Relaxed surfaces of Au3AsSe4 (Pmn21)

Miller indices refer to the conventional cell with roughly a = 8.1 Å, b = 7.4 Å, c = 6.9 Å. A slab's termination, or an adsorbate's site, needn't be the most stable one. Unless it was free, the lattice is the bulk crystal's, which may come from another functional.

A (021) slab (8 As, 24 Au and 32 Se atoms), relaxed in r2SCAN with the first 30 atoms held:
64
Lattice="7.951 0 0 0 15.4772 0 0 0 30.3874" pbc="T T F"
Au 0 6.442 11.793
As 0 2.821 12.647
Se 3.975 9.294 12.983
Se 3.975 4.959 13.122
Au 1.568 10.604 13.286
Au 6.383 10.604 13.286
Se 1.882 1.54 13.433
Se 6.069 1.54 13.433
Se 0 8.644 13.455
Se 2.094 13.016 13.673
Se 5.857 13.016 13.673
Se 0 4.903 13.924
Au 2.408 5.854 14.874
Au 5.543 5.854 14.874
Au 0 12.362 15.074
As 3.975 13.027 15.176
Au 3.975 8.302 15.417
As 0 8.741 15.928
Se 3.975 15.214 16.264
Se 3.975 10.879 16.404
Au 1.568 1.046 16.567
Au 6.383 1.046 16.567
Se 1.882 7.46 16.715
Se 6.069 7.46 16.715
Se 0 14.563 16.736
Se 2.094 3.458 16.954
Se 5.857 3.458 16.954
Se 0 10.822 17.206
Au 2.408 11.774 18.156
Au 5.543 11.774 18.156
Se 2.066 1.113 7.111
Se 5.885 1.113 7.111
Au 0 0.496 8.371
As 3.975 1.139 8.419
Se 3.975 3.261 9.78
Se 3.975 14.674 9.915
Se 0 2.832 10.214
Au 1.708 4.644 10.171
Au 6.243 4.644 10.171
Se 2.11 7.078 10.413
Se 5.841 7.078 10.413
Se 0 14.519 10.459
Au 2.131 0.04 11.382
Au 5.82 0.04 11.382
As 3.975 7.096 11.909
Au 3.975 2.078 12.11
Au 0 2.915 18.448
As 3.975 3.717 18.482
Au 3.975 14.266 18.661
As 0 14.683 19.204
Se 3.975 1.579 19.628
Se 0 5.48 19.736
Au 2.057 6.809 19.746
Au 5.894 6.809 19.746
Se 1.896 13.388 19.962
Se 6.055 13.388 19.962
Se 3.975 8.099 20.428
Se 0 1.49 20.559
Au 2.274 2.626 21.136
Au 5.677 2.626 21.136
Au 3.975 5.805 21.74
As 0 5.739 22.14
Se 1.963 4.416 22.767
Se 5.988 4.416 22.767

A (011) slab (6 As, 18 Au and 24 Se atoms), relaxed in r2SCAN with the first 22 atoms held:
48
Lattice="7.951 0 0 0 10.1051 0 0 0 30.3705" pbc="T T F"
Se 2.094 6.428 12.136
Se 5.857 6.428 12.136
Au 3.975 1.403 12.255
As 0 1.652 12.881
Se 1.882 0.186 13.209
Se 6.069 0.186 13.209
Au 0 5.354 13.249
As 3.975 5.951 13.561
Se 3.975 3.52 14.025
Se 0 3.206 14.765
Se 3.975 7.665 15.3
Se 0 6.897 15.536
Au 2.408 3.798 15.973
Au 5.543 3.798 15.973
Au 1.568 8.806 16.013
Au 6.383 8.806 16.013
Se 2.094 0.856 17.162
Se 5.857 0.856 17.162
Au 3.975 5.937 17.281
As 0 6.186 17.907
Se 1.882 4.719 18.235
Se 6.069 4.719 18.235
Se 2.06 1.866 7.087
Se 5.89 1.866 7.087
Au 0 0.871 8.098
As 3.975 1.481 8.331
Se 3.975 9.247 9.086
Se 0 9.001 9.686
Se 3.975 3.088 10.287
Se 0 2.454 10.574
Au 2.238 9.568 10.818
Au 5.712 9.568 10.818
Au 1.681 4.206 11.112
Au 6.27 4.206 11.112
Au 0 9.933 18.378
As 3.975 0.581 18.689
Se 3.975 8.276 19.027
Se 0 7.858 19.876
Se 0 1.782 20.429
Au 2.285 8.732 20.811
Au 5.666 8.732 20.811
Au 2.061 3.023 20.883
Au 5.89 3.023 20.883
Se 3.975 3.998 21.973
Au 3.975 1.411 22.439
As 0 1.223 22.787
Se 1.96 9.865 22.946
Se 5.991 9.865 22.946
